Relaxed structures from a DFT study of an adlayer of Cp on Ir(211)

They can include metastable forms and reference structures, such as a clean host or a free molecule. Learned potentials proposed many of the starting structures, and made any amorphous part.

A slab (C30H30Ir72), relaxed in rev-vdW-DF2 with the first 36 atoms held:
132
Lattice="10.5678 0 0 -2.1136 10.3543 0 0 0 27.5" pbc="T T F"
Ir 9.511 0.863 6
Ir 7.397 2.589 6
Ir 5.284 4.314 6
Ir 3.17 6.04 6
Ir 1.057 7.766 6
Ir -1.057 9.492 6
Ir 3.523 0 6.788
Ir 1.409 1.726 6.788
Ir -0.705 3.451 6.788
Ir 7.75 5.177 6.788
Ir 5.636 6.903 6.788
Ir 3.523 8.629 6.788
Ir 5.988 0.863 7.575
Ir 3.875 2.589 7.575
Ir 1.761 4.314 7.575
Ir -0.352 6.04 7.575
Ir 8.102 7.766 7.575
Ir 5.988 9.492 7.575
Ir 0 0 8.363
Ir 8.454 1.726 8.363
Ir 6.341 3.451 8.363
Ir 4.227 5.177 8.363
Ir 2.114 6.903 8.363
Ir 0 8.629 8.363
Ir 2.466 0.863 9.151
Ir 0.352 2.589 9.151
Ir 8.806 4.314 9.151
Ir 6.693 6.04 9.151
Ir 4.579 7.766 9.151
Ir 2.466 9.492 9.151
Ir 7.045 0 9.938
Ir 4.932 1.726 9.938
Ir 2.818 3.451 9.938
Ir 0.705 5.177 9.938
Ir -1.409 6.903 9.938
Ir 7.045 8.629 9.938
Ir 9.495 0.846 10.693
Ir 7.389 2.577 10.701
Ir 5.281 4.302 10.695
Ir 3.154 6.021 10.691
Ir 1.045 7.754 10.707
Ir -1.064 9.48 10.7
Ir 1.392 1.706 11.467
Ir 9.849 3.444 11.493
Ir 7.746 5.164 11.482
Ir 5.631 6.886 11.485
Ir 3.505 8.61 11.475
Ir 1.399 10.337 11.485
Ir 5.99 0.856 12.312
Ir 3.88 2.584 12.288
Ir 1.772 4.321 12.299
Ir -0.338 6.02 12.312
Ir 8.103 7.778 12.289
Ir 5.995 9.505 12.291
Ir 6.33 3.438 13.022
Ir 10.544 0.025 13.068
Ir 8.46 1.701 13.084
Ir 4.209 5.191 13.065
Ir 2.13 6.888 13.073
Ir -0.004 8.639 13.127
Ir 2.434 0.873 13.846
Ir 0.362 2.579 13.777
Ir 6.647 6.061 13.85
Ir 4.576 7.751 13.764
Ir 8.818 4.257 13.887
Ir 2.451 9.449 13.851
Ir 4.904 1.699 14.55
Ir 2.826 3.413 14.566
Ir 0.806 5.154 14.622
Ir 9.122 6.857 14.604
Ir 7.077 8.692 14.593
Ir 4.876 10.254 14.612
C 0.076 8.835 15.176
H 7.174 2.699 15.617
C 7.379 3.766 15.57
H 5.266 4.554 15.613
C 6.32 4.795 15.575
H 0.765 0.128 15.748
C 1.44 8.618 15.742
C -0.298 10.202 15.688
H 1.825 7.598 15.764
H -0.689 8.056 15.75
C 8.575 4.358 16.044
C 6.883 6.003 16.078
H 3.875 7.394 16.148
H 8.936 1.19 16.29
C 8.331 5.807 16.319
H 3.36 9.991 16.449
H -0.159 5.631 16.492
C 3.519 3.126 16.621
H 9.336 3.788 16.564
H 6.298 6.779 16.568
C 7.43 9.372 16.604
C 4.37 9.588 16.614
C 4.693 2.216 16.71
H 6.438 8.887 16.749
H 2.516 2.691 16.767
C 0.81 5.208 16.835
C 2.591 0.009 16.906
C 9.476 0.473 16.91
H 4.522 1.144 16.872
C 4.281 8.123 16.858
C 1.465 9.424 16.964
H 0.442 2.984 17.075
H 8.743 6.187 17.259
C 3.831 4.272 17.427
H 3.201 5.149 17.535
C 5.6 2.854 17.616
C 0.692 3.929 17.554
H 2.374 0.752 17.671
H 1.336 7.232 17.745
C 8.28 8.837 17.685
H 2.127 9.263 17.815
C 1.246 6.162 17.876
H 8.504 7.791 17.856
C 4.864 10.114 17.906
H 6.552 2.458 17.953
C 5.069 4.076 18.042
C 10.16 0.728 18.067
H 7.151 0.802 18.128
C 4.656 7.851 18.146
H -0.331 1.689 18.571
H 4.65 6.871 18.621
C -1.97 9.844 18.556
H 5.565 4.768 18.723
C 5.009 9.089 18.801
C 1.01 4.112 18.873
C 1.322 5.507 19.079
H -1.409 9.725 19.484
H 1.037 3.341 19.644
H 5.33 9.184 19.837
H 1.555 5.968 20.038

A slab (C30H30Ir72), relaxed in rev-vdW-DF2 with the first 36 atoms held:
132
Lattice="10.5678 0 0 -2.1136 10.3543 0 0 0 27.5" pbc="T T F"
Ir 9.511 0.863 6
Ir 7.397 2.589 6
Ir 5.284 4.314 6
Ir 3.17 6.04 6
Ir 1.057 7.766 6
Ir -1.057 9.492 6
Ir 3.523 0 6.788
Ir 1.409 1.726 6.788
Ir -0.705 3.451 6.788
Ir 7.75 5.177 6.788
Ir 5.636 6.903 6.788
Ir 3.523 8.629 6.788
Ir 5.988 0.863 7.575
Ir 3.875 2.589 7.575
Ir 1.761 4.314 7.575
Ir -0.352 6.04 7.575
Ir 8.102 7.766 7.575
Ir 5.988 9.492 7.575
Ir 0 0 8.363
Ir 8.454 1.726 8.363
Ir 6.341 3.451 8.363
Ir 4.227 5.177 8.363
Ir 2.114 6.903 8.363
Ir 0 8.629 8.363
Ir 2.466 0.863 9.151
Ir 0.352 2.589 9.151
Ir 8.806 4.314 9.151
Ir 6.693 6.04 9.151
Ir 4.579 7.766 9.151
Ir 2.466 9.492 9.151
Ir 7.045 0 9.938
Ir 4.932 1.726 9.938
Ir 2.818 3.451 9.938
Ir 0.705 5.177 9.938
Ir -1.409 6.903 9.938
Ir 7.045 8.629 9.938
Ir 9.493 0.84 10.695
Ir 7.381 2.587 10.718
Ir 5.286 4.301 10.716
Ir 3.153 6.017 10.698
Ir 1.042 7.764 10.718
Ir -1.054 9.477 10.717
Ir 9.847 3.426 11.449
Ir 1.396 1.703 11.47
Ir 7.739 5.169 11.473
Ir 5.626 6.875 11.474
Ir 3.503 8.603 11.452
Ir 1.404 10.346 11.477
Ir 6.001 0.87 12.3
Ir 3.877 2.602 12.295
Ir 1.774 4.306 12.3
Ir -0.339 6.043 12.294
Ir 8.109 7.777 12.3
Ir 5.993 9.491 12.29
Ir 10.526 0.014 13.062
Ir 8.458 1.711 13.098
Ir 4.189 5.186 13.073
Ir 2.117 6.883 13.099
Ir 6.357 3.413 13.246
Ir 0.029 8.6 13.227
Ir 2.359 0.924 13.838
Ir 0.335 2.592 13.765
Ir 8.853 4.265 13.752
Ir 6.591 6.088 13.839
Ir 4.563 7.762 13.768
Ir 2.52 9.445 13.772
Ir 4.807 1.576 14.594
Ir 2.891 3.521 14.636
Ir 0.655 5.147 14.593
Ir 9.05 6.753 14.584
Ir 7.059 8.672 14.601
Ir 4.931 10.297 14.596
C 6.68 3.687 15.384
C 0.309 8.848 15.363
C -0.45 10.087 15.55
C 5.963 4.953 15.595
H -1.525 10.097 15.61
C 8.116 4.01 15.687
H 4.891 5.002 15.697
C 1.731 9.214 15.697
H 6.268 2.8 15.909
H -0.092 7.954 15.884
C 2.474 0.772 16.051
C 6.827 5.95 16.102
C 3.851 0.297 16.181
H 8.699 3.274 16.242
C 8.193 5.442 16.155
H 2.305 8.493 16.286
H 5.803 0.344 16.424
H 9.321 1.109 16.484
H 1.645 5.148 16.493
H 2.084 1.631 16.588
H 6.475 6.829 16.638
C 0.569 5.15 16.739
C 7.425 9.207 16.672
C 4.67 10.285 16.726
C 3.352 3.921 16.799
H 3.022 6.211 16.847
C 9.759 0.283 17.035
H 0.177 2.932 16.97
H 8.823 5.664 17.018
H 4.172 8.082 17.011
H 6.39 8.9 16.964
H 2.36 3.533 17.108
H 4.306 0.46 17.165
C 3.528 5.343 17.263
C 0.133 3.923 17.419
C 4.476 9.022 17.468
H 7.421 1.944 17.588
H 4.498 2.131 17.636
C 4.372 3.204 17.606
H 0.645 7.26 17.604
C 8.361 8.484 17.559
C 0.333 6.224 17.72
H 8.422 7.408 17.663
C 7.235 0.886 17.761
C 0.108 0.359 18.053
C 4.49 5.4 18.228
C 5.012 4.071 18.445
C -1.574 9.38 18.384
H 0.458 1.268 18.542
C -0.344 4.245 18.663
H 4.833 6.301 18.734
C 4.717 9.245 18.803
C -0.198 5.675 18.857
C 7.211 0.266 18.985
H 5.766 3.798 19.184
H -0.883 9.124 19.188
H 9.82 3.548 19.397
H 4.63 8.508 19.602
H -0.437 6.21 19.775
H 7.446 0.731 19.942

A slab (C30H30Ir72), relaxed in rev-vdW-DF2 with the first 36 atoms held:
132
Lattice="10.5678 0 0 -2.1136 10.3543 0 0 0 27.5" pbc="T T F"
Ir 9.511 0.863 6
Ir 7.397 2.589 6
Ir 5.284 4.314 6
Ir 3.17 6.04 6
Ir 1.057 7.766 6
Ir -1.057 9.492 6
Ir 3.523 0 6.788
Ir 1.409 1.726 6.788
Ir -0.705 3.451 6.788
Ir 7.75 5.177 6.788
Ir 5.636 6.903 6.788
Ir 3.523 8.629 6.788
Ir 5.988 0.863 7.575
Ir 3.875 2.589 7.575
Ir 1.761 4.314 7.575
Ir -0.352 6.04 7.575
Ir 8.102 7.766 7.575
Ir 5.988 9.492 7.575
Ir 0 0 8.363
Ir 8.454 1.726 8.363
Ir 6.341 3.451 8.363
Ir 4.227 5.177 8.363
Ir 2.114 6.903 8.363
Ir 0 8.629 8.363
Ir 2.466 0.863 9.151
Ir 0.352 2.589 9.151
Ir 8.806 4.314 9.151
Ir 6.693 6.04 9.151
Ir 4.579 7.766 9.151
Ir 2.466 9.492 9.151
Ir 7.045 0 9.938
Ir 4.932 1.726 9.938
Ir 2.818 3.451 9.938
Ir 0.705 5.177 9.938
Ir -1.409 6.903 9.938
Ir 7.045 8.629 9.938
Ir 9.493 0.841 10.696
Ir 7.381 2.587 10.721
Ir 5.288 4.3 10.717
Ir 3.152 6.018 10.696
Ir 1.04 7.764 10.721
Ir -1.053 9.477 10.717
Ir 1.397 1.701 11.468
Ir 9.844 3.429 11.45
Ir 7.744 5.167 11.479
Ir 5.624 6.879 11.468
Ir 3.504 8.606 11.451
Ir 1.403 10.344 11.479
Ir 6.001 0.87 12.301
Ir 3.879 2.603 12.295
Ir 1.767 4.315 12.291
Ir -0.34 6.048 12.302
Ir 8.106 7.78 12.295
Ir 5.994 9.492 12.291
Ir 10.527 0.011 13.062
Ir 8.46 1.712 13.102
Ir 4.186 5.189 13.061
Ir 2.12 6.889 13.102
Ir 6.367 3.412 13.245
Ir 0.027 8.589 13.247
Ir 2.36 0.916 13.836
Ir 0.334 2.588 13.764
Ir 8.861 4.272 13.773
Ir 6.588 6.093 13.835
Ir 4.561 7.766 13.765
Ir 2.521 9.449 13.775
Ir 4.807 1.583 14.593
Ir 2.838 3.499 14.604
Ir 0.709 5.12 14.599
Ir 9.034 6.759 14.594
Ir 7.063 8.675 14.604
Ir 4.937 10.3 14.6
C 6.677 3.677 15.384
C 0.339 8.853 15.387
H 4.831 4.911 15.614
C 5.906 4.912 15.558
H -1.508 10.084 15.615
C -0.433 10.087 15.559
C 8.094 4.063 15.709
C 1.756 9.241 15.713
H 6.287 2.782 15.912
H -0.05 7.958 15.915
C 2.479 0.786 16.055
C 6.705 5.963 16.053
C 3.862 0.329 16.186
C 8.088 5.505 16.184
H 8.682 3.355 16.297
H 2.343 8.533 16.302
H 5.828 0.407 16.428
H -0.526 5.529 16.426
H 9.343 1.081 16.486
H 2.977 6.267 16.483
H 2.077 1.649 16.581
H 6.303 6.825 16.581
C 3.221 4.016 16.683
C 0.453 5.117 16.732
C 7.44 9.182 16.686
C 4.689 10.335 16.735
C 9.782 0.258 17.042
H -0.053 2.919 17.019
H 2.191 3.703 16.982
C 3.431 5.45 17.037
H 4.157 8.146 17.048
H 6.405 8.883 16.98
H 4.325 0.513 17.163
H 8.552 5.687 17.161
C 0.258 3.856 17.476
C 4.48 9.085 17.493
H 7.468 1.996 17.576
C 4.176 3.311 17.57
H 1.087 7.133 17.594
C 8.384 8.463 17.573
H 4.248 2.237 17.686
H 8.437 7.389 17.694
C 7.268 0.942 17.758
C 0.901 6.074 17.766
C 4.356 5.544 18.045
C 0.14 0.338 18.051
C 4.806 4.219 18.382
C -1.542 9.362 18.387
H 0.503 1.249 18.524
H 4.705 6.46 18.519
C 0.502 4.08 18.811
C 4.733 9.318 18.825
C 7.244 0.336 18.99
C 0.881 5.456 18.991
H 5.508 3.974 19.18
H -0.845 9.107 19.186
H 0.418 3.344 19.611
H 4.644 8.59 19.632
H 7.491 0.811 19.938
H 1.117 5.924 19.945

A slab (C30H30Ir72), relaxed in rev-vdW-DF2 with the first 36 atoms held:
132
Lattice="10.5678 0 0 -2.1136 10.3543 0 0 0 27.5" pbc="T T F"
Ir 9.511 0.863 6
Ir 7.397 2.589 6
Ir 5.284 4.314 6
Ir 3.17 6.04 6
Ir 1.057 7.766 6
Ir -1.057 9.492 6
Ir 3.523 0 6.788
Ir 1.409 1.726 6.788
Ir -0.705 3.451 6.788
Ir 7.75 5.177 6.788
Ir 5.636 6.903 6.788
Ir 3.523 8.629 6.788
Ir 5.988 0.863 7.575
Ir 3.875 2.589 7.575
Ir 1.761 4.314 7.575
Ir -0.352 6.04 7.575
Ir 8.102 7.766 7.575
Ir 5.988 9.492 7.575
Ir 0 0 8.363
Ir 8.454 1.726 8.363
Ir 6.341 3.451 8.363
Ir 4.227 5.177 8.363
Ir 2.114 6.903 8.363
Ir 0 8.629 8.363
Ir 2.466 0.863 9.151
Ir 0.352 2.589 9.151
Ir 8.806 4.314 9.151
Ir 6.693 6.04 9.151
Ir 4.579 7.766 9.151
Ir 2.466 9.492 9.151
Ir 7.045 0 9.938
Ir 4.932 1.726 9.938
Ir 2.818 3.451 9.938
Ir 0.705 5.177 9.938
Ir -1.409 6.903 9.938
Ir 7.045 8.629 9.938
Ir 9.493 0.841 10.696
Ir 7.381 2.587 10.721
Ir 5.287 4.299 10.717
Ir 3.152 6.018 10.696
Ir 1.04 7.764 10.721
Ir -1.053 9.476 10.717
Ir 1.397 1.701 11.468
Ir 9.844 3.429 11.451
Ir 7.744 5.167 11.479
Ir 5.624 6.878 11.468
Ir 3.503 8.606 11.451
Ir 1.403 10.344 11.479
Ir 6.001 0.87 12.301
Ir 3.878 2.602 12.295
Ir 1.766 4.315 12.291
Ir -0.34 6.048 12.301
Ir 8.105 7.78 12.295
Ir 5.994 9.492 12.291
Ir 10.526 0.011 13.062
Ir 8.46 1.712 13.102
Ir 4.186 5.189 13.062
Ir 2.119 6.889 13.102
Ir 6.367 3.412 13.245
Ir 0.026 8.589 13.246
Ir 2.36 0.916 13.836
Ir 0.333 2.588 13.764
Ir 8.861 4.272 13.774
Ir 6.587 6.093 13.835
Ir 4.56 7.766 13.764
Ir 2.52 9.449 13.775
Ir 4.806 1.582 14.594
Ir 2.835 3.498 14.603
Ir 0.708 5.121 14.599
Ir 9.033 6.759 14.594
Ir 7.062 8.675 14.604
Ir 4.935 10.299 14.599
C 6.676 3.675 15.384
C 0.336 8.852 15.386
H 4.829 4.908 15.615
C 5.904 4.909 15.559
H -1.51 10.085 15.616
C -0.435 10.087 15.56
C 8.093 4.061 15.71
C 1.753 9.24 15.711
H 6.286 2.779 15.913
H -0.053 7.957 15.914
C 2.476 0.785 16.055
C 6.703 5.961 16.054
C 3.86 0.328 16.185
C 8.086 5.504 16.184
H 8.681 3.354 16.298
H 2.341 8.532 16.3
H 5.819 0.382 16.428
H -0.525 5.545 16.426
H 9.33 1.082 16.486
H 2.982 6.263 16.482
H 2.075 1.647 16.582
H 6.301 6.823 16.581
C 3.213 4.011 16.684
C 0.452 5.127 16.732
C 7.439 9.184 16.685
C 4.683 10.317 16.732
C 9.774 0.261 17.041
H -0.062 2.932 17.025
H 2.181 3.704 16.98
C 3.429 5.444 17.037
H 4.162 8.124 17.033
H 6.406 8.881 16.98
H 4.322 0.511 17.163
H 8.549 5.686 17.162
C 0.252 3.869 17.48
C 4.478 9.062 17.485
H 7.447 1.979 17.583
C 4.162 3.301 17.573
H 1.096 7.142 17.589
C 8.386 8.47 17.573
H 4.226 2.228 17.691
H 8.445 7.396 17.692
C 7.252 0.923 17.761
C 0.906 6.085 17.763
C 4.353 5.533 18.048
C 0.131 0.345 18.05
C 4.794 4.207 18.386
C -1.546 9.371 18.387
H 0.488 1.258 18.524
H 4.706 6.447 18.522
C 0.498 4.095 18.813
C 4.723 9.292 18.818
C 7.226 0.312 18.99
C 0.883 5.469 18.99
H 5.492 3.958 19.187
H -0.848 9.119 19.187
H 0.412 3.361 19.615
H 4.633 8.562 19.623
H 7.465 0.784 19.942
H 1.122 5.939 19.943
